Relaxed structures from a DFT study of these cases:
- MoO2Cl2 adsorbed on bare tetragonal W2N(001), of the β-Mo2N type
- the reaction MoO2Cl2 → MoO2Cl* + Cl* on bare tetragonal W2N(001), of the β-Mo2N type

They can include metastable forms and reference structures, such as a clean host or a free molecule. Learned potentials proposed many of the starting structures, and made any amorphous part.

A slab (32 N and 64 W atoms), relaxed in r2SCAN+rVV10 with the first 48 atoms held:
96
Lattice="12.1025 0 0 0 12.1025 0 0 0 25" pbc="T T F"
W 3.026 0 6
W 9.077 0 6
W 0 3.026 6
W 6.051 3.026 6
W 3.026 6.051 6
W 9.077 6.051 6
W 0 9.077 6
W 6.051 9.077 6
N 4.538 1.513 6.143
N 10.59 1.513 6.143
N 1.513 4.538 6.143
N 7.564 4.538 6.143
N 4.538 7.564 6.143
N 10.59 7.564 6.143
N 1.513 10.59 6.143
N 7.564 10.59 6.143
W 0 0 6.286
W 6.051 0 6.286
W 3.026 3.026 6.286
W 9.077 3.026 6.286
W 0 6.051 6.286
W 6.051 6.051 6.286
W 3.026 9.077 6.286
W 9.077 9.077 6.286
W 1.513 1.513 7.96
W 7.564 1.513 7.96
W 4.538 4.538 7.96
W 10.59 4.538 7.96
W 1.513 7.564 7.96
W 7.564 7.564 7.96
W 4.538 10.59 7.96
W 10.59 10.59 7.96
N 3.026 0 8.103
N 9.077 0 8.103
N 0 3.026 8.103
N 6.051 3.026 8.103
N 3.026 6.051 8.103
N 9.077 6.051 8.103
N 0 9.077 8.103
N 6.051 9.077 8.103
W 4.538 1.513 8.246
W 10.59 1.513 8.246
W 1.513 4.538 8.246
W 7.564 4.538 8.246
W 4.538 7.564 8.246
W 10.59 7.564 8.246
W 1.513 10.59 8.246
W 7.564 10.59 8.246
W 0 0 10.138
W 6.049 0.001 10.138
N 1.513 1.512 10.075
N 7.563 1.512 10.076
W 3.025 3.025 10.136
W 9.078 3.024 10.138
N 4.539 4.537 10.076
N 10.59 4.537 10.075
W 0.001 6.051 10.139
W 6.051 6.052 10.139
N 1.513 7.562 10.075
N 7.565 7.564 10.075
W 3.024 9.077 10.136
W 9.077 9.078 10.137
N 4.537 10.589 10.075
N 10.59 10.589 10.075
W 3.026 -0.001 10.344
W 9.078 0.001 10.343
W 0.001 3.025 10.343
W 6.052 3.026 10.343
W 3.027 6.05 10.344
W 9.078 6.051 10.343
W 0.001 9.077 10.343
W 6.052 9.077 10.343
W 4.536 1.513 11.977
W 10.588 1.51 11.978
W 1.516 4.538 11.978
W 7.569 4.538 11.975
W 4.537 7.563 11.977
W 10.587 7.562 11.977
W 1.514 10.587 11.978
W 7.567 10.589 11.976
W 1.513 1.512 12.083
W 7.562 1.513 12.084
W 4.545 4.539 12.084
W 10.594 4.537 12.084
W 1.512 7.563 12.084
W 7.562 7.563 12.084
W 4.544 10.589 12.084
W 10.594 10.588 12.083
N 0.002 -0.001 12.348
N 6.052 0 12.35
N 3.027 3.026 12.346
N 9.079 3.024 12.347
N 0.001 6.051 12.348
N 6.053 6.05 12.35
N 3.028 9.077 12.345
N 9.078 9.077 12.346

A slab (2 Cl, 1 Mo, 32 N, 2 O and 64 W atoms), relaxed in r2SCAN+rVV10 with the first 48 atoms held:
101
Lattice="12.1025 0 0 0 12.1025 0 0 0 25" pbc="T T F"
W 3.026 0 6
W 9.077 0 6
W 0 3.026 6
W 6.051 3.026 6
W 3.026 6.051 6
W 9.077 6.051 6
W 0 9.077 6
W 6.051 9.077 6
N 4.538 1.513 6.143
N 10.59 1.513 6.143
N 1.513 4.538 6.143
N 7.564 4.538 6.143
N 4.538 7.564 6.143
N 10.59 7.564 6.143
N 1.513 10.59 6.143
N 7.564 10.59 6.143
W 0 0 6.286
W 6.051 0 6.286
W 3.026 3.026 6.286
W 9.077 3.026 6.286
W 0 6.051 6.286
W 6.051 6.051 6.286
W 3.026 9.077 6.286
W 9.077 9.077 6.286
W 1.513 1.513 7.96
W 7.564 1.513 7.96
W 4.538 4.538 7.96
W 10.59 4.538 7.96
W 1.513 7.564 7.96
W 7.564 7.564 7.96
W 4.538 10.59 7.96
W 10.59 10.59 7.96
N 3.026 0 8.103
N 9.077 0 8.103
N 0 3.026 8.103
N 6.051 3.026 8.103
N 3.026 6.051 8.103
N 9.077 6.051 8.103
N 0 9.077 8.103
N 6.051 9.077 8.103
W 4.538 1.513 8.246
W 10.59 1.513 8.246
W 1.513 4.538 8.246
W 7.564 4.538 8.246
W 4.538 7.564 8.246
W 10.59 7.564 8.246
W 1.513 10.59 8.246
W 7.564 10.59 8.246
W 3.015 3.013 10.011
W 9.067 3.041 10.039
W 0.014 0.006 10.146
W 6.074 0.007 10.128
N 1.519 1.51 10.059
N 7.583 1.517 10.054
N 4.506 4.519 10.082
N 10.574 4.533 10.065
W 12.091 6.047 10.147
N 7.554 7.549 10.075
N 1.499 7.559 10.077
W 3.015 9.066 10.129
W 9.09 9.084 10.126
N 4.539 10.586 10.067
N 10.6 10.592 10.076
W 6.033 6.024 10.156
W 0.005 3.035 10.326
W 6.057 3.018 10.325
W 3.03 6.076 10.345
W 9.103 6.082 10.335
W 0 9.079 10.349
W 6.056 9.081 10.324
W 2.994 12.07 10.329
W 9.066 12.08 10.342
W 10.565 1.556 11.938
W 1.534 4.493 11.94
W 4.524 7.623 11.955
W 10.576 7.572 11.969
W 7.581 10.547 11.957
W 1.534 10.585 11.97
W 1.382 1.433 12.069
W 4.491 1.6 12.078
N 2.965 3.038 12.131
W 7.614 4.486 12.064
W 4.755 4.627 12.138
W 10.715 4.627 12.072
W 1.528 7.556 12.078
W 7.594 7.609 12.07
W 4.526 10.578 12.065
W 10.576 10.612 12.076
W 7.39 1.465 12.183
N 9.136 3.022 12.152
N 6.105 6.198 12.329
N 6.043 11.981 12.321
N 0.049 6.107 12.402
N 3.01 9.093 12.382
N 9.111 9.079 12.384
N 12.056 12.054 12.4
O 4.588 1.701 14.042
Mo 6.014 2.878 14.015
O 7.403 1.628 14.117
Cl 7.769 4.608 14.519
Cl 4.402 4.726 14.56

A slab (2 Cl, 1 Mo, 32 N, 2 O and 64 W atoms), relaxed in r2SCAN+rVV10 with the first 48 atoms held:
101
Lattice="12.1025 0 0 0 12.1025 0 0 0 25" pbc="T T F"
W 3.026 0 6
W 9.077 0 6
W 0 3.026 6
W 6.051 3.026 6
W 3.026 6.051 6
W 9.077 6.051 6
W 0 9.077 6
W 6.051 9.077 6
N 4.538 1.513 6.143
N 10.59 1.513 6.143
N 1.513 4.538 6.143
N 7.564 4.538 6.143
N 4.538 7.564 6.143
N 10.59 7.564 6.143
N 1.513 10.59 6.143
N 7.564 10.59 6.143
W 0 0 6.286
W 6.051 0 6.286
W 3.026 3.026 6.286
W 9.077 3.026 6.286
W 0 6.051 6.286
W 6.051 6.051 6.286
W 3.026 9.077 6.286
W 9.077 9.077 6.286
W 1.513 1.513 7.96
W 7.564 1.513 7.96
W 4.538 4.538 7.96
W 10.59 4.538 7.96
W 1.513 7.564 7.96
W 7.564 7.564 7.96
W 4.538 10.59 7.96
W 10.59 10.59 7.96
N 3.026 0 8.103
N 9.077 0 8.103
N 0 3.026 8.103
N 6.051 3.026 8.103
N 3.026 6.051 8.103
N 9.077 6.051 8.103
N 0 9.077 8.103
N 6.051 9.077 8.103
W 4.538 1.513 8.246
W 10.59 1.513 8.246
W 1.513 4.538 8.246
W 7.564 4.538 8.246
W 4.538 7.564 8.246
W 10.59 7.564 8.246
W 1.513 10.59 8.246
W 7.564 10.59 8.246
W 3.029 3.017 10.019
W 3.022 9.086 10.02
W 0.011 0.017 10.121
N 1.514 1.527 10.074
N 7.566 1.518 10.06
W 9.082 3.042 10.126
N 4.53 4.517 10.063
N 10.598 4.553 10.077
W 6.048 6.039 10.147
W 0.003 6.063 10.147
N 7.556 7.549 10.077
N 1.521 7.585 10.062
W 9.072 9.06 10.127
N 4.537 10.576 10.072
N 10.588 10.584 10.06
W 6.039 12.086 10.122
W 3.025 0 10.349
W 9.076 -0.001 10.314
W 12.093 3.014 10.35
W 6.096 3.07 10.327
W 3.026 6.051 10.319
W 12.058 9.032 10.327
W 6.061 9.088 10.349
W 9.077 6.051 10.353
W 1.56 4.515 11.941
W 4.492 7.587 11.941
W 10.546 1.518 11.951
W 4.499 1.565 12.013
W 7.575 4.527 11.974
W 10.579 7.574 11.974
W 1.551 10.537 12.013
W 7.605 10.583 11.952
W 7.604 1.524 12.055
N 3.034 3.086 12.128
W 10.612 4.509 12.077
W 4.622 4.682 12.069
W 1.431 7.421 12.068
W 7.542 7.592 12.077
N 3.017 9.017 12.13
W 10.548 10.577 12.055
W 1.477 1.31 12.239
W 4.571 10.79 12.238
N 6.159 0.023 12.299
N 11.993 12.078 12.299
N 9.071 3.044 12.377
N 12.048 5.995 12.402
N 6.107 6.108 12.403
N 9.082 9.058 12.378
Mo 3.025 -0.001 14.006
O 1.641 1.338 14.159
O 4.41 10.764 14.159
Cl 4.639 1.745 14.463
Cl 1.411 10.357 14.464

A slab (2 Cl, 1 Mo, 32 N, 2 O and 64 W atoms), relaxed in r2SCAN+rVV10 with the first 48 atoms held:
101
Lattice="12.1025 0 0 0 12.1025 0 0 0 25" pbc="T T F"
W 3.026 0 6
W 9.077 0 6
W 0 3.026 6
W 6.051 3.026 6
W 3.026 6.051 6
W 9.077 6.051 6
W 0 9.077 6
W 6.051 9.077 6
N 4.538 1.513 6.143
N 10.59 1.513 6.143
N 1.513 4.538 6.143
N 7.564 4.538 6.143
N 4.538 7.564 6.143
N 10.59 7.564 6.143
N 1.513 10.59 6.143
N 7.564 10.59 6.143
W 0 0 6.286
W 6.051 0 6.286
W 3.026 3.026 6.286
W 9.077 3.026 6.286
W 0 6.051 6.286
W 6.051 6.051 6.286
W 3.026 9.077 6.286
W 9.077 9.077 6.286
W 1.513 1.513 7.96
W 7.564 1.513 7.96
W 4.538 4.538 7.96
W 10.59 4.538 7.96
W 1.513 7.564 7.96
W 7.564 7.564 7.96
W 4.538 10.59 7.96
W 10.59 10.59 7.96
N 3.026 0 8.103
N 9.077 0 8.103
N 0 3.026 8.103
N 6.051 3.026 8.103
N 3.026 6.051 8.103
N 9.077 6.051 8.103
N 0 9.077 8.103
N 6.051 9.077 8.103
W 4.538 1.513 8.246
W 10.59 1.513 8.246
W 1.513 4.538 8.246
W 7.564 4.538 8.246
W 4.538 7.564 8.246
W 10.59 7.564 8.246
W 1.513 10.59 8.246
W 7.564 10.59 8.246
W 9.042 3.063 9.88
W 0.038 12.067 9.881
N 1.5 1.503 10.065
N 7.576 1.534 10.097
N 4.535 4.53 10.087
N 10.579 4.527 10.065
W 6.035 6.056 10.131
N 1.504 7.562 10.087
N 7.567 7.558 10.074
W 3.031 9.061 10.131
W 9.086 9.075 10.15
N 4.532 10.594 10.075
N 10.61 10.603 10.096
W 6.049 0.009 10.15
W 3.014 3.009 10.182
W 12.086 6.041 10.182
W 3.038 0.037 10.348
W 0.129 3.156 10.322
W 3.017 6.043 10.348
W 9.113 6.064 10.348
W 6.039 9.065 10.33
W 8.968 11.994 10.331
W 6.048 2.985 10.358
W 12.06 9.074 10.357
W 10.609 1.534 11.855
N 9.04 3.084 11.944
W 7.583 4.535 11.902
W 1.51 10.608 11.901
N 0.058 12.065 11.944
W 4.563 1.509 11.999
W 1.563 4.588 12.013
W 4.538 7.566 11.967
W 10.584 7.59 11.999
W 7.499 10.524 11.983
W 1.523 1.604 12.137
W 4.58 4.54 12.085
W 10.68 4.552 12.138
W 7.536 7.519 12.073
W 1.512 7.607 12.085
W 4.494 10.565 12.073
W 7.607 1.346 12.222
W 10.424 10.635 12.222
N 3.07 3.064 12.406
N 0.037 6.097 12.406
N 6.031 6.06 12.371
N 9.024 9.036 12.383
N 3.035 9.058 12.37
N 6.009 12.052 12.384
O 8.283 1.334 14.028
O 10.412 11.31 14.028
Mo 10.189 1.113 14.07
Cl 0.741 1.41 14.493
Cl 10.486 3.765 14.494

A slab (2 Cl, 1 Mo, 32 N, 2 O and 64 W atoms), relaxed in r2SCAN+rVV10 with the first 48 atoms held:
101
Lattice="12.1025 0 0 0 12.1025 0 0 0 25" pbc="T T F"
W 3.026 0 6
W 9.077 0 6
W 0 3.026 6
W 6.051 3.026 6
W 3.026 6.051 6
W 9.077 6.051 6
W 0 9.077 6
W 6.051 9.077 6
N 4.538 1.513 6.143
N 10.59 1.513 6.143
N 1.513 4.538 6.143
N 7.564 4.538 6.143
N 4.538 7.564 6.143
N 10.59 7.564 6.143
N 1.513 10.59 6.143
N 7.564 10.59 6.143
W 0 0 6.286
W 6.051 0 6.286
W 3.026 3.026 6.286
W 9.077 3.026 6.286
W 0 6.051 6.286
W 6.051 6.051 6.286
W 3.026 9.077 6.286
W 9.077 9.077 6.286
W 1.513 1.513 7.96
W 7.564 1.513 7.96
W 4.538 4.538 7.96
W 10.59 4.538 7.96
W 1.513 7.564 7.96
W 7.564 7.564 7.96
W 4.538 10.59 7.96
W 10.59 10.59 7.96
N 3.026 0 8.103
N 9.077 0 8.103
N 0 3.026 8.103
N 6.051 3.026 8.103
N 3.026 6.051 8.103
N 9.077 6.051 8.103
N 0 9.077 8.103
N 6.051 9.077 8.103
W 4.538 1.513 8.246
W 10.59 1.513 8.246
W 1.513 4.538 8.246
W 7.564 4.538 8.246
W 4.538 7.564 8.246
W 10.59 7.564 8.246
W 1.513 10.59 8.246
W 7.564 10.59 8.246
W 2.977 3.074 9.88
W 6.087 12.067 9.856
N 1.527 1.534 10.068
N 7.555 1.501 10.109
W 9.081 3.024 10.147
N 4.517 4.525 10.067
N 10.599 4.538 10.071
W 12.095 6.059 10.125
N 1.513 7.555 10.071
N 7.557 7.558 10.084
W 9.106 9.047 10.13
W 3.027 9.073 10.146
N 4.55 10.599 10.109
N 10.596 10.596 10.084
W 0.016 0.013 10.177
W 6.038 6.035 10.177
W 9.093 0.051 10.348
W 6.167 3.14 10.326
W 9.076 6.047 10.341
W 0.004 9.077 10.341
W 6 9.061 10.348
W 2.911 11.987 10.326
W 12.088 2.985 10.355
W 3.066 6.066 10.355
W 4.483 1.568 11.832
W 1.536 4.515 11.915
W 7.596 10.558 11.866
N 6.144 12.009 11.879
W 10.552 1.513 12.001
N 2.987 3.064 11.983
W 7.63 4.562 12.004
W 4.538 7.602 12.001
W 10.603 7.551 11.968
W 1.49 10.524 12.004
W 1.475 1.384 12.133
W 10.626 4.547 12.074
W 4.667 4.576 12.133
W 1.504 7.528 12.074
W 7.572 7.611 12.08
W 10.543 10.581 12.08
W 7.47 1.617 12.259
W 4.434 10.683 12.259
N 9.094 3.041 12.392
N 0.001 6.05 12.356
N 6.111 6.107 12.392
N 9.116 9.038 12.38
N 3.01 9.059 12.391
N 12.047 12.042 12.392
O 6.806 1.399 14.017
O 4.652 11.348 14.017
Mo 4.839 1.212 14.061
Cl 2.279 1.287 14.499
Cl 4.764 3.773 14.499

A slab (2 Cl, 1 Mo, 32 N, 2 O and 64 W atoms), relaxed in r2SCAN+rVV10 with the first 48 atoms held:
101
Lattice="12.1025 0 0 0 12.1025 0 0 0 25" pbc="T T F"
W 3.026 0 6
W 9.077 0 6
W 0 3.026 6
W 6.051 3.026 6
W 3.026 6.051 6
W 9.077 6.051 6
W 0 9.077 6
W 6.051 9.077 6
N 4.538 1.513 6.143
N 10.59 1.513 6.143
N 1.513 4.538 6.143
N 7.564 4.538 6.143
N 4.538 7.564 6.143
N 10.59 7.564 6.143
N 1.513 10.59 6.143
N 7.564 10.59 6.143
W 0 0 6.286
W 6.051 0 6.286
W 3.026 3.026 6.286
W 9.077 3.026 6.286
W 0 6.051 6.286
W 6.051 6.051 6.286
W 3.026 9.077 6.286
W 9.077 9.077 6.286
W 1.513 1.513 7.96
W 7.564 1.513 7.96
W 4.538 4.538 7.96
W 10.59 4.538 7.96
W 1.513 7.564 7.96
W 7.564 7.564 7.96
W 4.538 10.59 7.96
W 10.59 10.59 7.96
N 3.026 0 8.103
N 9.077 0 8.103
N 0 3.026 8.103
N 6.051 3.026 8.103
N 3.026 6.051 8.103
N 9.077 6.051 8.103
N 0 9.077 8.103
N 6.051 9.077 8.103
W 4.538 1.513 8.246
W 10.59 1.513 8.246
W 1.513 4.538 8.246
W 7.564 4.538 8.246
W 4.538 7.564 8.246
W 10.59 7.564 8.246
W 1.513 10.59 8.246
W 7.564 10.59 8.246
W 6.065 0.001 10.028
W 6.038 6.05 10.029
N 7.547 7.536 10.05
N 4.555 10.618 10.05
W 12.1 0.012 10.131
N 1.512 1.523 10.079
N 7.564 1.503 10.06
W 3.029 3.042 10.149
W 9.072 3.009 10.149
N 4.539 4.547 10.061
N 10.591 4.528 10.079
W 0.002 6.04 10.131
N 1.525 7.574 10.076
W 3.048 9.1 10.138
W 9.055 9.054 10.137
N 10.578 10.579 10.075
W 9.105 0.027 10.336
W 6.053 3.027 10.331
W 2.998 6.024 10.336
W 9.108 6.052 10.338
W -0.001 9.075 10.33
W 6.051 9.077 10.314
W 2.994 12.101 10.338
W 0 3.025 10.351
W 4.578 1.496 11.938
W 7.523 4.556 11.939
W 10.589 1.497 11.975
W 1.513 4.554 11.975
W 10.652 7.553 11.957
W 1.45 10.601 11.956
W 1.522 1.502 12.079
W 7.641 1.628 12.072
W 4.461 4.423 12.072
W 10.581 4.549 12.079
W 1.492 7.536 12.075
W 4.623 7.532 12.149
W 7.651 7.731 12.102
W 4.451 10.423 12.102
W 7.479 10.622 12.149
W 10.611 10.617 12.074
N 6.035 0.06 12.153
N 6.067 5.991 12.153
N 2.884 9.059 12.321
N 9.217 9.096 12.321
N 12.094 0.032 12.387
N 2.98 2.982 12.401
N 9.123 3.069 12.402
N 0.008 6.019 12.386
Mo 6.051 9.077 13.943
O 4.749 7.667 14.089
O 7.353 10.489 14.089
Cl 7.756 7.397 14.525
Cl 4.345 10.756 14.525

A slab (2 Cl, 1 Mo, 32 N, 2 O and 64 W atoms), relaxed in r2SCAN+rVV10 with the first 48 atoms held:
101
Lattice="12.1025 0 0 0 12.1025 0 0 0 25" pbc="T T F"
W 3.026 0 6
W 9.077 0 6
W 0 3.026 6
W 6.051 3.026 6
W 3.026 6.051 6
W 9.077 6.051 6
W 0 9.077 6
W 6.051 9.077 6
N 4.538 1.513 6.143
N 10.59 1.513 6.143
N 1.513 4.538 6.143
N 7.564 4.538 6.143
N 4.538 7.564 6.143
N 10.59 7.564 6.143
N 1.513 10.59 6.143
N 7.564 10.59 6.143
W 0 0 6.286
W 6.051 0 6.286
W 3.026 3.026 6.286
W 9.077 3.026 6.286
W 0 6.051 6.286
W 6.051 6.051 6.286
W 3.026 9.077 6.286
W 9.077 9.077 6.286
W 1.513 1.513 7.96
W 7.564 1.513 7.96
W 4.538 4.538 7.96
W 10.59 4.538 7.96
W 1.513 7.564 7.96
W 7.564 7.564 7.96
W 4.538 10.59 7.96
W 10.59 10.59 7.96
N 3.026 0 8.103
N 9.077 0 8.103
N 0 3.026 8.103
N 6.051 3.026 8.103
N 3.026 6.051 8.103
N 9.077 6.051 8.103
N 0 9.077 8.103
N 6.051 9.077 8.103
W 4.538 1.513 8.246
W 10.59 1.513 8.246
W 1.513 4.538 8.246
W 7.564 4.538 8.246
W 4.538 7.564 8.246
W 10.59 7.564 8.246
W 1.513 10.59 8.246
W 7.564 10.59 8.246
W 6.035 0.008 10.038
W 6.064 6.061 10.011
N 1.526 1.522 10.075
N 7.56 1.495 10.055
W 9.07 3.005 10.129
N 10.594 4.539 10.066
N 4.557 4.57 10.082
W 0.01 6.062 10.127
N 1.518 7.578 10.075
N 7.566 7.558 10.059
W 3.031 9.089 10.147
W 9.07 9.064 10.146
N 4.544 10.604 10.064
N 10.587 10.579 10.076
W 12.097 12.088 10.126
W 3.053 3.044 10.158
W 9.099 0.011 10.342
W 6.06 3.02 10.324
W 12.099 3.022 10.324
W 3.001 6.046 10.345
W 9.109 6.083 10.33
W 6.044 9.074 10.326
W 12.099 9.076 10.349
W 2.997 12.078 10.335
W 4.581 7.543 11.938
W 7.522 10.615 11.939
W 10.631 1.496 11.956
W 1.453 4.552 11.957
W 10.593 7.543 11.971
W 1.505 10.604 11.969
W 1.47 1.483 12.071
W 4.592 1.463 12.065
W 4.45 4.322 12.139
W 7.476 4.588 12.078
W 10.601 4.55 12.064
N 6.039 6.113 12.131
W 1.521 7.549 12.077
W 7.644 7.695 12.069
W 4.45 10.464 12.072
W 10.569 10.605 12.077
W 7.615 1.689 12.182
N 6.055 12.043 12.151
N 2.88 2.972 12.331
N 9.198 3.035 12.322
N 12.086 6.068 12.38
N 2.97 9.028 12.401
N 9.125 9.124 12.4
N 12.1 12.069 12.383
Mo 6.202 3.063 14.016
O 7.377 4.489 14.042
O 7.452 1.674 14.117
Cl 4.473 1.306 14.52
Cl 4.354 4.675 14.561

A slab (2 Cl, 1 Mo, 32 N, 2 O and 64 W atoms, net moment 0.5 μB), relaxed in r2SCAN+rVV10 with the first 48 atoms held:
101
Lattice="12.1025 0 0 0 12.1025 0 0 0 25" pbc="T T F"
W 3.026 0 6
W 9.077 0 6
W 0 3.026 6
W 6.051 3.026 6
W 3.026 6.051 6
W 9.077 6.051 6
W 0 9.077 6
W 6.051 9.077 6
N 4.538 1.513 6.143
N 10.59 1.513 6.143
N 1.513 4.538 6.143
N 7.564 4.538 6.143
N 4.538 7.564 6.143
N 10.59 7.564 6.143
N 1.513 10.59 6.143
N 7.564 10.59 6.143
W 0 0 6.286
W 6.051 0 6.286
W 3.026 3.026 6.286
W 9.077 3.026 6.286
W 0 6.051 6.286
W 6.051 6.051 6.286
W 3.026 9.077 6.286
W 9.077 9.077 6.286
W 1.513 1.513 7.96
W 7.564 1.513 7.96
W 4.538 4.538 7.96
W 10.59 4.538 7.96
W 1.513 7.564 7.96
W 7.564 7.564 7.96
W 4.538 10.59 7.96
W 10.59 10.59 7.96
N 3.026 0 8.103
N 9.077 0 8.103
N 0 3.026 8.103
N 6.051 3.026 8.103
N 3.026 6.051 8.103
N 9.077 6.051 8.103
N 0 9.077 8.103
N 6.051 9.077 8.103
W 4.538 1.513 8.246
W 10.59 1.513 8.246
W 1.513 4.538 8.246
W 7.564 4.538 8.246
W 4.538 7.564 8.246
W 10.59 7.564 8.246
W 1.513 10.59 8.246
W 7.564 10.59 8.246
W 9.069 3.023 9.945
W 3.017 3.012 10.038
W 6.079 0.007 10.146
N 1.508 1.508 10.051
N 7.591 1.513 10.065
N 4.509 4.519 10.081
N 10.567 4.527 10.084
W 6.029 6.042 10.141
N 1.499 7.557 10.079
N 7.553 7.552 10.074
W 3.02 9.072 10.119
W 9.089 9.079 10.133
N 4.545 10.585 10.068
N 10.597 10.584 10.079
W 12.094 0.01 10.151
W 12.071 6.049 10.168
W 6.053 3.03 10.3
W 12.093 3.015 10.335
W 3.027 6.067 10.337
W 9.129 6.086 10.334
W 6.072 9.096 10.329
W 12.101 9.065 10.35
W 2.997 12.07 10.324
W 9.075 12.073 10.356
W 1.559 4.515 11.925
W 10.58 1.625 11.965
N 9.056 3.052 12.023
W 7.538 4.46 11.997
W 4.521 7.617 11.952
W 10.575 7.559 11.993
W 7.59 10.547 11.967
W 1.543 10.579 11.968
W 1.457 1.403 12.051
W 4.496 1.607 12.073
W 4.761 4.641 12.14
W 10.739 4.591 12.126
W 1.543 7.546 12.078
W 7.623 7.586 12.072
W 4.543 10.585 12.066
W 10.612 10.596 12.081
W 7.391 1.477 12.173
N 2.962 3.056 12.177
N 6.12 6.198 12.325
N 0.063 6.112 12.417
N 3.019 9.094 12.368
N 9.123 9.087 12.388
N 6.048 11.982 12.352
N 12.082 12.066 12.384
O 4.598 1.691 14.037
Mo 6.015 2.861 14.016
O 7.483 1.739 14.127
Cl 11.029 3.059 14.107
Cl 4.618 4.783 14.63
